Relaxed point defects in Cd4ZnSe5 (I-4m2)

Each is one defect in a periodic cell, named by the atoms that it adds and removes. Nearby atoms may have rearranged, and its site needn't be the most stable one. Unless it was free, the lattice is the bulk crystal's, which may come from another functional.

Zn in place of one Se atom (Cd20Se24Zn6, charge -4), relaxed in r2SCAN+rVV10:
50
Lattice="8.4646 4.2323 0 4.2323 -8.4646 0 2.1161 2.1161 -15.1337" pbc="T T T"
Zn 14.756 -2.095 -15.131
Se 10.473 -4.257 -13.874
Se 6.337 -0.005 -13.883
Se 10.608 0.018 -13.872
Se 10.565 4.227 -13.883
Se 6.308 -4.218 -13.839
Cd 8.396 4.146 -12.355
Cd 4.209 -0.144 -12.263
Cd 8.462 0.039 -12.309
Cd 8.398 -4.229 -12.175
Cd 12.673 -0.012 -12.159
Se 12.745 -2.259 -10.815
Se 8.599 -2.036 -10.757
Se 4.299 2.026 -10.786
Se 8.547 2.103 -10.688
Se 4.458 -2.143 -10.628
Cd 10.724 -2.115 -9.1
Cd 10.751 1.94 -9.13
Cd 6.377 2.311 -9.143
Cd 6.478 -6.365 -8.996
Cd 6.79 -2.173 -8.723
Zn 5.526 -4.271 -8.128
Se 2.098 -0.178 -7.575
Se 6.35 0.227 -7.552
Se 10.305 -4.155 -7.485
Se 10.799 -0.063 -7.433
Cd 7.567 -3.959 -6.508
Cd 8.54 -0.012 -6.08
Cd 8.334 4.227 -6.144
Cd 4.212 0.093 -5.995
Cd 4.766 -4.332 -5.715
Se 4.165 2.353 -4.606
Se 8.409 -2.151 -4.49
Se 8.41 2.119 -4.46
Se 4.15 -2.016 -4.355
Se 12.606 -2.296 -4.288
Cd 6.405 -6.382 -2.955
Cd 6.209 2.106 -3.003
Cd 10.431 -2.151 -2.862
Cd 2.021 -2.076 -2.874
Cd 6.338 -2.056 -2.913
Se 10.524 -4.287 -1.28
Se 6.331 -4.232 -1.336
Se 2.07 0.025 -1.268
Se 6.322 0.039 -1.289
Se 10.574 0.006 -1.305
Zn 4.241 -4.238 -0.022
Zn 8.422 -4.239 -0.002
Zn 4.197 -0.01 -0.021
Zn 8.46 0.006 -0.033

Zn in place of one Se atom (Cd20Se24Zn6, charge +1, atomic moments summing to 0.5 μB), relaxed in r2SCAN+rVV10:
50
Lattice="8.4646 4.2323 0 4.2323 -8.4646 0 2.1161 2.1161 -15.1337" pbc="T T T"
Zn 6.33 -2.111 -15.126
Zn 6.36 2.118 -15.129
Zn 10.579 2.113 -15.128
Se 6.34 -4.229 -13.863
Se 6.344 0.006 -13.856
Se 10.558 -0.022 -13.876
Se 10.549 4.249 -13.888
Se 10.577 -4.238 -13.842
Cd 8.452 -4.261 -12.289
Cd 12.673 -0.078 -12.324
Cd 8.456 -0.028 -12.285
Cd 4.194 0.067 -12.332
Cd 8.467 4.244 -12.28
Se 4.214 -2.113 -10.844
Se 8.405 -2.147 -10.694
Se 12.791 -2.12 -10.659
Se 4.175 2.122 -10.678
Se 8.473 2.104 -10.733
Cd 10.581 -2.186 -9.256
Cd 6.288 -2.094 -9.154
Cd 6.341 2.057 -9.217
Cd 10.612 2.222 -9.229
Cd 6.464 -6.088 -8.887
Zn 4.865 -4.098 -8.3
Se 10.714 -0.008 -7.668
Se 10.556 -4.267 -7.638
Se 2.156 0.03 -7.61
Se 6.437 -0.008 -7.583
Cd 4.276 -0.033 -6.098
Cd 8.489 4.183 -6.107
Cd 8.53 0.02 -6.027
Cd 8.768 -4.3 -5.793
Cd 3.952 -4.227 -5.625
Se 8.46 -2.102 -4.465
Se 8.496 2.118 -4.462
Se 4.233 -6.459 -4.42
Se 4.266 -2.032 -4.373
Se 4.215 2.02 -4.422
Cd 6.376 2.086 -2.87
Cd 6.344 -6.35 -2.823
Cd 2.104 -2.091 -2.823
Cd 6.392 -2.129 -2.801
Cd 10.566 -2.127 -2.826
Se 10.563 -4.258 -1.309
Se 6.336 -4.246 -1.279
Se 2.117 0.008 -1.267
Se 6.357 0 -1.284
Se 10.573 0.002 -1.297
Zn 8.456 -4.257 -0.003
Zn 12.678 -4.211 -0.015

Zn in place of one Se atom (Cd20Se24Zn6, charge +3, atomic moments summing to 0.5 μB), relaxed in r2SCAN+rVV10:
50
Lattice="8.4646 4.2323 0 4.2323 -8.4646 0 2.1161 2.1161 -15.1337" pbc="T T T"
Zn 6.38 2.109 -15.13
Se 6.391 -4.233 -13.882
Se 10.591 -4.219 -13.867
Se 10.533 0.002 -13.901
Se 6.404 0 -13.828
Se 10.585 4.237 -13.813
Cd 12.686 0.019 -12.502
Cd 4.273 0.101 -12.363
Cd 8.488 -4.224 -12.331
Cd 8.502 0.035 -12.258
Cd 8.448 4.173 -12.338
Se 4.112 -2.15 -10.73
Se 8.444 -2.134 -10.728
Se 12.568 -2.016 -10.685
Se 4.274 2.149 -10.705
Se 8.419 2.149 -10.676
Cd 6.352 -6.474 -9.342
Cd 6.334 -2.163 -9.258
Zn 4.397 -4.2 -9.177
Cd 10.413 -2.249 -9.062
Cd 6.337 1.977 -9.1
Cd 10.452 2.347 -9.094
Se 10.794 0.043 -7.674
Se 6.439 -0.175 -7.59
Se 10.539 -4.343 -7.55
Se 2.142 0.175 -7.509
Cd 4.326 0.004 -6.043
Cd 8.503 0.019 -5.998
Cd 8.451 4.221 -6.005
Cd 8.9 -4.254 -5.558
Cd 3.899 -4.235 -5.561
Se 8.538 2.111 -4.464
Se 4.264 -6.44 -4.359
Se 4.298 -2.024 -4.385
Se 8.533 -2.027 -4.381
Se 4.247 2.011 -4.363
Cd 6.377 -6.358 -2.763
Cd 2.146 -2.076 -2.818
Cd 6.407 -2.11 -2.788
Cd 6.43 2.073 -2.847
Cd 10.626 -2.101 -2.727
Se 10.604 -4.272 -1.285
Se 6.367 -4.227 -1.274
Se 6.378 0.006 -1.258
Se 10.608 0.047 -1.253
Se 2.133 -0.008 -1.231
Zn 4.258 -4.212 0.001
Zn 8.489 -4.238 -0.028
Zn 8.488 0.022 -0.004
Zn 8.468 4.216 -0.001

Zn in place of one Se atom (Cd20Se24Zn6, charge -1, atomic moments summing to 0.5 μB), relaxed in r2SCAN+rVV10:
50
Lattice="8.4646 4.2323 0 4.2323 -8.4646 0 2.1161 2.1161 -15.1337" pbc="T T T"
Zn 14.751 -2.087 -15.12
Se 10.558 -4.226 -13.886
Se 6.406 -0.016 -13.902
Se 10.542 -0.012 -13.894
Se 10.496 4.242 -13.872
Se 6.322 -4.215 -13.823
Cd 4.226 -0.026 -12.441
Cd 8.474 -4.188 -12.262
Cd 12.63 -0.072 -12.269
Cd 8.47 0.041 -12.241
Cd 8.41 4.151 -12.247
Se 4.049 -2.087 -10.857
Se 4.379 2.053 -10.866
Se 12.593 -2.191 -10.715
Se 8.517 -2.072 -10.697
Se 8.44 2.101 -10.593
Cd 6.443 -6.252 -9.399
Cd 6.212 -2.204 -9.373
Cd 10.565 -2.108 -8.969
Cd 10.594 2.072 -9.011
Cd 6.286 2.156 -9.012
Zn 6.284 -4.247 -7.874
Se 6.394 -0.1 -7.632
Se 2.026 0.104 -7.645
Se 10.175 -4.228 -7.419
Se 10.946 0.001 -7.41
Cd 4.205 0.008 -6.132
Cd 8.607 -0.024 -6.131
Cd 8.283 4.282 -6.14
Cd 7.82 -4.305 -5.754
Cd 4.851 -4.118 -5.709
Se 8.445 2.13 -4.558
Se 4.191 -6.379 -4.436
Se 8.454 -2.065 -4.437
Se 4.171 -1.973 -4.351
Se 4.239 2.007 -4.376
Cd 6.309 -6.462 -2.881
Cd 2.009 -2.116 -2.886
Cd 10.554 -2.098 -2.876
Cd 6.345 -2.037 -2.866
Cd 6.398 2.125 -2.908
Se 6.332 -4.256 -1.382
Se 10.556 -4.226 -1.316
Se 6.343 0.045 -1.272
Se 10.569 0.014 -1.287
Se 2.06 -0.043 -1.239
Zn 8.422 -4.24 -0.061
Zn 4.254 -4.247 -0.043
Zn 4.21 0.005 -0.012
Zn 8.455 0.003 -0.006

Zn in place of one Se atom (Cd20Se24Zn6, charge -3, atomic moments summing to 0.5 μB), relaxed in r2SCAN+rVV10:
50
Lattice="8.4646 4.2323 0 4.2323 -8.4646 0 2.1161 2.1161 -15.1337" pbc="T T T"
Zn 10.531 -2.128 -15.129
Zn 14.763 -2.108 -15.131
Se 10.46 -4.278 -13.88
Se 6.345 -0.015 -13.87
Se 10.597 0.028 -13.886
Se 10.584 4.217 -13.877
Se 6.32 -4.227 -13.846
Cd 8.399 4.075 -12.396
Cd 4.227 -0.096 -12.25
Cd 8.473 0.042 -12.298
Cd 8.401 -4.234 -12.172
Cd 12.678 0.01 -12.197
Se 12.596 -2.277 -10.907
Se 8.553 -2.037 -10.749
Se 4.206 2.043 -10.733
Se 8.495 2.101 -10.654
Se 4.424 -2.129 -10.643
Cd 6.218 -6.493 -9.146
Cd 10.662 -2.104 -9.094
Cd 10.719 1.95 -9.141
Cd 6.302 2.31 -9.122
Cd 6.702 -2.154 -8.78
Zn 5.7 -4.353 -8.08
Se 2.087 -0.18 -7.563
Se 10.247 -4.137 -7.466
Se 6.42 0.223 -7.537
Se 10.933 -0.053 -7.444
Cd 7.583 -3.776 -6.353
Cd 8.303 4.225 -6.153
Cd 8.656 0.062 -6.096
Cd 4.245 0.117 -6.011
Cd 4.855 -4.391 -5.655
Se 4.182 2.355 -4.595
Se 8.428 2.144 -4.459
Se 4.181 -2.027 -4.408
Se 8.453 -2.029 -4.444
Se 12.623 -2.325 -4.283
Cd 6.228 2.095 -3.005
Cd 6.425 -6.405 -2.941
Cd 2.065 -2.086 -2.899
Cd 6.333 -2.048 -2.909
Cd 10.481 -2.177 -2.818
Se 10.526 -4.313 -1.264
Se 6.338 -4.232 -1.35
Se 2.078 -0.002 -1.274
Se 6.321 0.044 -1.293
Se 10.589 0.009 -1.315
Zn 8.47 0.011 -0.055
Zn 4.249 -4.241 -0.026
Zn 4.197 -0.033 -0.024

One interstitial Cd atom (Cd41Se50Zn10, charge +2), relaxed in r2SCAN+rVV10:
101
Lattice="12.6968 -4.2323 0 -4.2323 -12.6968 0 2.1161 2.1161 -15.1337" pbc="T T T"
Se 6.323 -12.691 -13.855
Se 10.612 -12.694 -13.858
Se 2.125 -8.464 -13.855
Se 6.333 -8.461 -13.852
Se 6.341 -4.233 -13.861
Se 10.542 -4.222 -13.873
Se 2.15 -0.001 -13.874
Se 6.352 0 -13.864
Se 10.548 -8.451 -13.847
Se 2.136 -4.229 -13.85
Cd 8.469 -12.561 -12.391
Cd -0.005 -4.372 -12.386
Cd 12.695 -4.233 -12.428
Cd 4.211 -12.665 -12.284
Cd 0.028 -8.451 -12.287
Cd 4.227 -8.465 -12.277
Cd 8.431 -8.482 -12.285
Cd 4.247 -4.263 -12.281
Cd 8.439 -4.233 -12.299
Cd 4.253 -0.001 -12.3
Se 8.47 -14.78 -10.702
Se 0.057 -10.582 -10.74
Se 4.238 -10.575 -10.708
Se 8.46 -10.586 -10.695
Se 4.221 -6.354 -10.707
Se 12.688 -6.379 -10.702
Se 0 -6.348 -10.693
Se 8.401 -6.349 -10.742
Se 4.275 -2.119 -10.743
Se 8.417 -2.112 -10.746
Cd 10.577 -10.579 -9.15
Cd 2.149 -10.571 -9.132
Cd 6.336 -10.545 -9.144
Cd -1.955 -10.429 -9.129
Cd 10.414 -6.494 -9.134
Cd 2.124 -6.384 -9.143
Cd 6.311 -6.358 -9.131
Cd 12.699 -4.232 -9.135
Cd 2.262 -2.275 -9.131
Cd 6.347 -2.117 -9.124
Cd 10.43 -1.955 -9.135
Se 2.11 -12.695 -7.581
Se 2.12 -8.474 -7.567
Se 6.344 -8.456 -7.567
Se 6.355 -4.235 -7.581
Se 10.549 -4.225 -7.567
Se 2.146 -0.004 -7.562
Se 6.347 -12.633 -7.533
Se 10.585 -12.646 -7.524
Se 10.574 -8.51 -7.527
Se 2.115 -4.295 -7.532
Cd 4.214 -12.666 -5.987
Cd 8.462 -12.669 -5.97
Cd 0.033 -8.451 -5.984
Cd 4.232 -8.467 -5.998
Cd 8.43 -8.479 -5.984
Cd -0.003 -4.261 -5.972
Cd 4.249 -4.268 -5.988
Cd 0.142 -12.707 -5.875
Cd 8.322 -4.225 -5.874
Cd 12.693 -4.233 -5.833
Se 8.464 -14.773 -4.399
Se -0.012 -10.562 -4.421
Se 4.226 -10.569 -4.425
Se 8.462 -10.572 -4.409
Se 0.002 -6.356 -4.411
Se 4.234 -6.363 -4.427
Se 8.476 -6.369 -4.418
Se -0.004 -2.158 -4.401
Se 4.218 -2.155 -4.421
Se 8.475 -2.08 -4.418
Cd 2.122 -10.572 -2.852
Cd 6.339 -10.581 -2.857
Cd 10.581 -10.58 -2.854
Cd 2.122 -6.352 -2.855
Cd 6.338 -6.355 -2.856
Cd 6.347 -14.805 -2.825
Cd -2.109 -10.577 -2.831
Cd 10.573 -6.352 -2.827
Cd 2.114 -2.127 -2.827
Cd 6.345 -2.113 -2.845
Se -2.113 -12.698 -1.287
Se 2.112 -12.693 -1.296
Se 6.348 -12.688 -1.275
Se -2.107 -8.456 -1.279
Se 2.121 -8.462 -1.288
Se 6.341 -8.467 -1.292
Se 10.571 -8.471 -1.277
Se 2.114 -4.245 -1.28
Se 6.342 -4.235 -1.297
Se 10.578 -4.23 -1.277
Zn -4.228 -12.688 -0.017
Zn 0.006 -12.696 -0.004
Zn 4.221 -12.678 -0.009
Zn 8.473 -12.682 -0.017
Zn 0.016 -8.47 -0.005
Zn 4.232 -8.465 -0.007
Zn 8.446 -8.462 -0.019
Zn -0.007 -4.246 -0.017
Zn 4.234 -4.236 -0.005
Zn 8.449 -4.21 -0.018

Se in place of one Cd atom (Cd39Se51Zn10, charge +2), relaxed in r2SCAN+rVV10:
100
Lattice="12.6968 -4.2323 0 -4.2323 -12.6968 0 2.1161 2.1161 -15.1337" pbc="T T T"
Zn 10.506 -14.788 -15.093
Zn 2.198 -10.552 -15.087
Zn 6.342 -10.584 -15.104
Zn 10.506 -10.61 -15.081
Zn 2.206 -6.376 -15.08
Zn 10.569 -6.352 -15.124
Zn 6.366 -6.339 -15.114
Zn 2.11 -2.126 -15.129
Zn 6.357 -2.115 -15.121
Zn 10.565 -2.117 -15.116
Se 10.601 -8.488 -13.855
Se 2.103 -4.25 -13.851
Se 2.137 0.013 -13.868
Se 6.336 0.024 -13.86
Se 6.344 -12.699 -13.843
Se 10.578 -12.701 -13.816
Se 2.132 -8.466 -13.811
Se 6.356 -8.463 -13.845
Se 6.351 -4.224 -13.836
Se 10.581 -4.238 -13.844
Cd 4.229 -12.691 -12.268
Cd 8.44 -12.691 -12.25
Cd 8.471 -8.464 -12.266
Cd 4.238 -4.25 -12.263
Cd 8.468 -4.232 -12.258
Cd 12.699 -4.227 -12.282
Cd 4.235 -0.009 -12.254
Cd 0.005 -8.459 -12.234
Cd 4.269 -8.467 -12.24
Cd 0.001 -4.23 -12.241
Se 8.464 -14.818 -10.708
Se 0.012 -10.588 -10.699
Se 4.242 -10.589 -10.689
Se 8.468 -10.576 -10.697
Se 4.231 -6.352 -10.684
Se 0.008 -6.345 -10.681
Se 8.483 -6.35 -10.699
Se 12.705 -6.334 -10.705
Se 4.235 -2.126 -10.706
Se 8.454 -2.107 -10.701
Cd -2.117 -10.581 -9.164
Cd 10.576 -2.119 -9.155
Cd 2.126 -10.577 -9.137
Cd 6.36 -10.587 -9.124
Cd 10.579 -10.562 -9.133
Cd 2.122 -6.353 -9.111
Cd 6.362 -6.349 -9.136
Cd 10.591 -6.341 -9.128
Cd 2.121 -2.135 -9.143
Cd 6.345 -2.112 -9.127
Se -2.114 -8.475 -7.576
Se 6.351 -8.469 -7.566
Se 10.584 -8.458 -7.556
Se 2.123 -4.229 -7.551
Se 6.358 -4.228 -7.568
Se 2.12 0.007 -7.581
Se 2.111 -12.68 -7.542
Se 6.36 -12.721 -7.548
Se 2.113 -8.483 -7.536
Se 10.592 -4.212 -7.549
Cd -0.019 -12.781 -6.034
Cd 4.238 -12.699 -5.996
Cd 8.485 -12.621 -6.033
Cd 8.462 -8.466 -6.002
Cd -0.017 -8.375 -6.032
Cd 4.25 -8.441 -5.995
Cd 8.461 -4.257 -6.001
Cd 12.718 -4.327 -6.042
Cd 0.003 -4.234 -6.004
Cd 4.247 -4.233 -6.003
Se 8.522 -14.823 -4.385
Se -0.047 -10.58 -4.381
Se 4.189 -10.575 -4.44
Se 8.433 -10.586 -4.408
Se 8.461 -6.361 -4.427
Se 0.012 -6.342 -4.402
Se 4.244 -6.335 -4.424
Se -0.006 -2.123 -4.405
Se 4.271 -2.116 -4.407
Se 8.518 -2.126 -4.442
Se -2.108 -10.577 -2.878
Cd 6.301 -10.561 -2.853
Cd 10.57 -10.537 -2.905
Cd 10.556 -6.379 -2.856
Cd 2.148 -6.315 -2.854
Cd 6.353 -6.348 -2.851
Cd 2.133 -2.164 -2.907
Cd 6.406 -2.141 -2.857
Cd 6.303 -14.818 -2.782
Cd 2.176 -10.571 -2.778
Se -2.112 -12.66 -1.285
Se 2.131 -12.712 -1.292
Se 6.335 -12.685 -1.283
Se -2.109 -8.491 -1.27
Se 6.347 -8.463 -1.279
Se 10.576 -8.487 -1.272
Se 2.134 -8.438 -1.283
Se 10.568 -4.255 -1.284
Se 2.117 -4.211 -1.271
Se 6.348 -4.235 -1.276

Se in place of one Zn atom (Cd40Se51Zn9, charge +2), relaxed in r2SCAN+rVV10:
100
Lattice="12.6968 -4.2323 0 -4.2323 -12.6968 0 2.1161 2.1161 -15.1337" pbc="T T T"
Se -2.116 -10.577 -15.124
Zn 2.23 -10.568 -15.055
Zn 6.337 -10.557 -15.121
Zn 2.153 -6.34 -15.131
Zn 6.351 -6.345 -15.131
Zn 10.548 -6.349 -15.132
Zn 6.358 -2.143 -15.123
Zn 10.459 -2.123 -15.049
Se 6.358 -0.006 -13.852
Se 6.337 -12.689 -13.847
Se 10.58 -12.603 -13.777
Se 2.133 -8.453 -13.835
Se 6.345 -8.458 -13.84
Se 10.575 -8.448 -13.817
Se 2.12 -4.239 -13.82
Se 6.349 -4.238 -13.837
Se 10.564 -4.24 -13.834
Se 2.112 -0.078 -13.781
Cd 8.443 -8.455 -12.255
Cd 0.001 -4.239 -12.255
Cd 4.248 -4.249 -12.255
Cd 4.23 -12.698 -12.241
Cd 8.363 -12.697 -12.191
Cd 0.102 -8.472 -12.189
Cd 4.256 -8.461 -12.241
Cd 8.439 -4.242 -12.241
Cd 12.592 -4.227 -12.186
Cd 4.333 0 -12.196
Se 8.477 -14.809 -10.67
Se -0.006 -10.586 -10.67
Se 4.235 -10.582 -10.694
Se 8.474 -10.569 -10.69
Se 8.465 -6.353 -10.688
Se 12.709 -6.36 -10.692
Se -0.013 -6.344 -10.686
Se 4.227 -6.35 -10.686
Se 4.223 -2.13 -10.697
Se 8.465 -2.119 -10.697
Cd -2.113 -10.575 -9.086
Cd 2.134 -10.582 -9.109
Cd 6.351 -10.578 -9.119
Cd 10.577 -10.581 -9.099
Cd 2.115 -6.352 -9.116
Cd 6.346 -6.352 -9.12
Cd 10.581 -6.356 -9.126
Cd 2.12 -2.123 -9.109
Cd 6.347 -2.12 -9.128
Cd 10.567 -2.111 -9.115
Se 2.122 -12.705 -7.564
Se 6.352 -12.696 -7.559
Se 2.116 -8.466 -7.557
Se 6.351 -8.466 -7.558
Se 10.579 -8.461 -7.552
Se 2.116 -4.236 -7.554
Se 6.343 -4.232 -7.565
Se 10.58 -4.236 -7.571
Se 2.124 -0.006 -7.557
Se -2.111 -8.462 -7.542
Cd 0.01 -12.695 -6.006
Cd 4.235 -12.703 -5.997
Cd 8.461 -12.689 -5.995
Cd 0.01 -8.465 -5.986
Cd 4.236 -8.47 -5.998
Cd 8.46 -8.471 -5.993
Cd 0 -4.248 -6
Cd 4.235 -4.238 -5.997
Cd 8.462 -4.242 -6.018
Cd 12.693 -4.235 -6.025
Se 8.467 -14.827 -4.439
Se 0.015 -10.59 -4.421
Se 4.237 -10.588 -4.433
Se 8.465 -10.584 -4.418
Se 4.227 -6.351 -4.432
Se -0.001 -6.348 -4.416
Se 8.448 -6.344 -4.428
Se -0.005 -2.109 -4.442
Se 4.24 -2.11 -4.43
Se 8.456 -2.134 -4.432
Cd 6.349 -14.726 -2.922
Cd 2.135 -10.563 -2.866
Cd 6.342 -10.571 -2.871
Cd 10.58 -10.583 -2.869
Cd -2.114 -10.485 -2.918
Cd 2.121 -6.364 -2.87
Cd 6.331 -6.372 -2.869
Cd 10.575 -6.45 -2.925
Cd 2.112 -2.209 -2.925
Cd 6.348 -2.119 -2.864
Se -2.016 -12.698 -1.338
Se 2.13 -12.693 -1.304
Se 6.339 -12.692 -1.279
Se -2.101 -8.458 -1.265
Se 2.126 -8.463 -1.286
Se 6.342 -8.47 -1.286
Se 10.569 -8.472 -1.266
Se 2.124 -4.24 -1.279
Se 6.333 -4.242 -1.307
Se 10.483 -4.239 -1.333
Zn 8.462 -12.575 -0.072
Zn 0.003 -4.337 -0.069

One Zn vacancy (Cd40Se50Zn9, charge -2), relaxed in r2SCAN+rVV10:
99
Lattice="12.6968 -4.2323 0 -4.2323 -12.6968 0 2.1161 2.1161 -15.1337" pbc="T T T"
Zn 10.592 -10.586 -15.05
Zn 2.103 -2.085 -15.055
Zn 6.307 -2.087 -15.131
Se 10.585 -12.724 -13.974
Se 2.109 0.046 -13.971
Se 2.109 -4.269 -13.851
Se 6.351 -12.699 -13.828
Se 2.123 -8.485 -13.838
Se 6.358 -8.464 -13.846
Se 10.586 -8.412 -13.841
Se 6.341 -4.228 -13.843
Se 10.575 -4.206 -13.84
Se 6.348 0.01 -13.831
Cd 8.574 -12.693 -12.364
Cd -0.1 -8.456 -12.368
Cd 12.794 -4.245 -12.365
Cd 4.125 -0.008 -12.367
Cd 4.232 -12.701 -12.281
Cd 4.227 -8.466 -12.282
Cd 8.476 -8.477 -12.271
Cd 0.001 -4.231 -12.264
Cd 4.216 -4.22 -12.273
Cd 8.473 -4.234 -12.281
Se 8.47 -14.817 -10.755
Se -0.012 -10.581 -10.758
Se 4.233 -10.582 -10.698
Se 8.462 -10.601 -10.711
Se 0.003 -6.367 -10.713
Se 8.467 -6.35 -10.697
Se 4.237 -6.346 -10.699
Se 12.693 -6.33 -10.709
Se 4.235 -2.096 -10.71
Se 8.47 -2.121 -10.693
Cd -2.119 -10.588 -9.183
Cd 2.079 -10.581 -9.174
Cd 10.618 -2.128 -9.16
Cd 6.355 -10.596 -9.138
Cd 10.583 -10.586 -9.15
Cd 2.108 -6.34 -9.141
Cd 6.352 -6.346 -9.131
Cd 10.591 -6.343 -9.13
Cd 2.114 -2.105 -9.147
Cd 6.345 -2.111 -9.138
Se 2.11 -12.684 -7.571
Se 6.359 -12.714 -7.567
Se 10.569 -12.711 -7.579
Se 2.109 -8.47 -7.58
Se 6.353 -8.472 -7.567
Se 10.592 -8.47 -7.564
Se 2.111 -4.224 -7.565
Se 6.357 -4.229 -7.558
Se 10.597 -4.227 -7.555
Se 2.107 0.011 -7.567
Cd -0.009 -12.698 -5.987
Cd 4.233 -12.707 -6
Cd 8.47 -12.74 -5.973
Cd -0.012 -8.473 -6.005
Cd 4.224 -8.47 -6.004
Cd 8.474 -8.468 -5.991
Cd 0.003 -4.2 -5.965
Cd 4.23 -4.227 -5.991
Cd 8.478 -4.23 -5.976
Cd 12.706 -4.234 -5.95
Se 8.466 -14.823 -4.379
Se -0.021 -10.577 -4.426
Se 4.23 -10.583 -4.436
Se 8.463 -10.592 -4.441
Se 0.001 -6.353 -4.442
Se 4.233 -6.356 -4.435
Se 8.486 -6.356 -4.423
Se 0.004 -2.11 -4.378
Se 4.214 -2.118 -4.423
Se 8.484 -2.11 -4.42
Cd 2.102 -10.597 -2.864
Cd 6.349 -10.591 -2.854
Cd 10.581 -10.585 -2.854
Cd 2.113 -6.343 -2.853
Cd 6.362 -6.335 -2.861
Cd 6.348 -2.117 -2.867
Cd 6.343 -14.912 -2.767
Cd -2.109 -10.689 -2.767
Cd 10.576 -6.243 -2.768
Cd 2.128 -2.019 -2.765
Se 2.163 -12.702 -1.287
Se 6.375 -12.691 -1.295
Se -2.123 -8.466 -1.304
Se 2.112 -8.475 -1.291
Se 6.355 -8.459 -1.293
Se 10.587 -8.467 -1.308
Se 2.093 -4.24 -1.294
Se 6.307 -4.227 -1.286
Se -2.153 -12.702 -1.162
Se 10.622 -4.23 -1.161
Zn -0.018 -12.702 -0.082
Zn 8.488 -4.215 -0.078
Zn 4.278 -12.723 0.001
Zn -0.029 -8.504 0.001
Zn 4.235 -8.46 -0.005
Zn 8.495 -8.419 -0.001

One Cd vacancy (Cd39Se50Zn10, charge -2), relaxed in r2SCAN+rVV10:
99
Lattice="12.6968 -4.2323 0 -4.2323 -12.6968 0 2.1161 2.1161 -15.1337" pbc="T T T"
Zn -2.114 -10.581 -15.071
Zn 2.109 -10.585 -15.095
Zn 6.345 -10.599 -15.108
Zn 10.58 -10.628 -15.071
Zn 10.6 -6.357 -15.09
Zn 2.095 -6.343 -15.087
Zn 6.345 -6.347 -15.108
Zn 2.114 -2.071 -15.071
Zn 6.346 -2.096 -15.098
Zn 10.597 -2.117 -15.085
Se 6.372 -12.699 -13.795
Se 10.578 -12.713 -13.77
Se 2.088 -8.465 -13.801
Se 6.346 -8.469 -13.822
Se 10.589 -8.479 -13.816
Se 2.108 -4.219 -13.815
Se 6.351 -4.226 -13.819
Se 10.612 -4.238 -13.8
Se 2.119 0.014 -13.773
Se 6.327 0.006 -13.793
Cd 4.235 -12.697 -12.237
Cd 4.218 -8.479 -12.241
Cd 8.467 -8.499 -12.23
Cd 0 -4.235 -12.198
Cd 4.228 -4.198 -12.229
Cd 8.481 -4.219 -12.24
Cd 8.463 -12.839 -12.13
Cd 0.002 -8.604 -12.136
Cd 12.7 -4.094 -12.132
Cd 4.236 0.141 -12.132
Se 4.199 -10.582 -10.658
Se 8.469 -10.603 -10.67
Se -0.032 -6.371 -10.673
Se 8.47 -6.354 -10.682
Se 4.227 -6.344 -10.683
Se 12.728 -6.33 -10.673
Se 4.228 -2.094 -10.67
Se 8.499 -2.115 -10.658
Se 8.741 -14.818 -10.496
Se -0.276 -10.578 -10.5
Cd 1.961 -10.574 -9.193
Cd 10.735 -2.122 -9.191
Cd 6.344 -10.609 -9.11
Cd 10.612 -6.359 -9.112
Cd 2.084 -6.335 -9.113
Cd 6.348 -6.347 -9.108
Cd 6.353 -2.084 -9.11
Cd 10.569 -10.748 -9.016
Cd 2.126 -1.946 -9.018
Se -2.129 -8.75 -7.723
Se 2.127 0.291 -7.73
Se 2.094 -8.462 -7.551
Se 10.581 -8.506 -7.563
Se 2.115 -4.188 -7.565
Se 10.602 -4.233 -7.55
Se 2.107 -12.669 -7.537
Se 6.358 -12.721 -7.537
Se 6.342 -8.47 -7.536
Se 6.353 -4.224 -7.537
Cd -0.132 -12.67 -6.078
Cd 8.594 -12.724 -6.073
Cd -0.15 -8.46 -6.1
Cd 12.847 -4.237 -6.104
Cd 4.232 -12.696 -5.999
Cd 4.197 -8.461 -5.986
Cd 8.478 -8.492 -5.978
Cd 0 -4.232 -5.983
Cd 4.217 -4.205 -5.979
Cd 8.497 -4.236 -5.987
Se 8.465 -14.834 -4.441
Se -0.002 -10.563 -4.44
Se 4.232 -10.578 -4.4
Se 8.465 -10.622 -4.425
Se -0.009 -6.372 -4.437
Se 8.466 -6.36 -4.406
Se 4.229 -6.335 -4.403
Se 0.008 -2.09 -4.439
Se 4.227 -2.073 -4.428
Se 8.468 -2.118 -4.403
Cd 6.38 -14.826 -2.857
Cd -2.117 -10.585 -2.878
Cd 2.085 -10.574 -2.858
Cd 10.581 -10.59 -2.852
Cd 10.604 -6.343 -2.851
Cd 2.113 -2.104 -2.853
Cd 6.338 -2.109 -2.852
Cd 6.359 -10.597 -2.842
Cd 2.091 -6.343 -2.847
Cd 6.35 -6.345 -2.832
Se -2.119 -12.69 -1.266
Se 2.111 -12.692 -1.265
Se 6.353 -12.713 -1.26
Se -2.128 -8.475 -1.266
Se 2.104 -8.462 -1.257
Se 6.358 -8.471 -1.259
Se 10.592 -8.466 -1.27
Se 2.11 -4.223 -1.265
Se 6.354 -4.222 -1.256
Se 10.587 -4.236 -1.261
